Relaxed point defects in Zr3CN2 (P-3m1)

Each is one defect in a periodic cell, named by the atoms that it adds and removes. Nearby atoms may have rearranged, and its site needn't be the most stable one. Unless it was free, the lattice is the bulk crystal's, which may come from another functional.

One Zr vacancy (C9N18Zr26), relaxed in r2SCAN:
53
Lattice="9.8223 0 0 -4.9112 8.5064 0 4.9112 2.8355 8.0215" pbc="T T T"
Zr 3.188 0 0
Zr 6.635 0 0
Zr -1.594 2.761 0
Zr 1.594 2.761 0
Zr 4.911 2.835 0.028
Zr -3.317 5.746 0
Zr 3.317 5.746 0
N 4.911 0.947 1.283
N 1.734 1.001 1.338
N 8.088 1.001 1.338
N 0 3.792 1.274
N 3.276 3.78 1.283
N 6.547 3.78 1.283
N 4.911 6.504 1.338
N -1.627 6.611 1.274
N 1.627 6.611 1.274
Zr 9.822 1.851 2.617
Zr 3.308 7.581 2.617
Zr 6.514 7.581 2.617
Zr 3.293 1.901 2.738
Zr 6.53 1.901 2.738
Zr 1.65 4.718 2.691
Zr 4.911 4.704 2.738
Zr 8.172 4.718 2.691
Zr 0 7.577 2.691
C 1.634 2.842 4.011
C 4.911 2.835 4.048
C 8.189 2.842 4.011
C 0 5.671 4.011
C 3.267 5.671 4.011
C 6.555 5.671 4.011
C -1.634 8.5 4.011
C 1.634 8.5 4.011
C 4.911 8.506 3.974
Zr 9.822 3.765 5.33
Zr 1.65 6.624 5.33
Zr 4.911 6.637 5.283
Zr 8.172 6.624 5.33
Zr 3.293 9.441 5.283
Zr 6.53 9.441 5.283
Zr 3.308 3.761 5.404
Zr 6.514 3.761 5.404
Zr 0 9.491 5.404
N 8.195 4.731 6.747
N 11.45 4.731 6.747
N 4.911 4.838 6.684
N 3.276 7.562 6.738
N 6.547 7.562 6.738
N 9.822 7.55 6.747
N 1.734 10.34 6.684
N 8.088 10.34 6.684
N 4.911 10.395 6.738
Zr 4.911 8.506 7.993

One N vacancy (C9N17Zr27), relaxed in r2SCAN:
53
Lattice="9.8223 0 0 -4.9112 8.5064 0 4.9112 2.8355 8.0215" pbc="T T T"
Zr 3.232 0.025 0.032
Zr 6.591 0.025 0.032
Zr 0 5.622 0.032
N 1.634 0.947 1.284
N 4.911 0.949 1.295
N 8.189 0.947 1.284
N 0 3.777 1.284
N 3.278 3.783 1.282
N 6.544 3.783 1.282
N -1.64 6.614 1.295
N 1.64 6.614 1.295
N 4.911 6.612 1.282
Zr 3.281 1.895 2.682
Zr 6.541 1.895 2.682
Zr 9.822 1.89 2.702
Zr 1.644 4.73 2.682
Zr 4.911 4.726 2.695
Zr 8.178 4.73 2.682
Zr 0 7.561 2.685
Zr 3.274 7.553 2.682
Zr 6.548 7.553 2.682
C 4.911 2.843 4.01
C 8.188 2.834 4.009
C 11.457 2.834 4.009
C 3.28 5.667 4.01
C 6.542 5.667 4.01
C 9.822 5.669 4.015
C 1.639 8.507 4.015
C 4.911 8.51 4.009
C 8.184 8.507 4.015
Zr 3.257 3.771 5.33
Zr 6.565 3.771 5.33
Zr 9.822 3.845 5.308
Zr 1.649 6.609 5.342
Zr 4.911 6.636 5.33
Zr 8.173 6.609 5.342
Zr 3.218 9.419 5.308
Zr 6.604 9.419 5.308
Zr 0 9.465 5.342
N 4.911 4.726 6.741
N 8.185 4.73 6.729
N 11.46 4.73 6.729
N 3.271 7.558 6.729
N 6.552 7.558 6.729
N 9.822 7.561 6.749
N 1.633 10.395 6.729
N 8.189 10.395 6.729
Zr 3.263 5.677 8.007
Zr 6.559 5.677 8.007
Zr 9.822 5.65 8.016
Zr 1.655 8.517 8.016
Zr 8.167 8.517 8.016
Zr 0 11.329 8.007
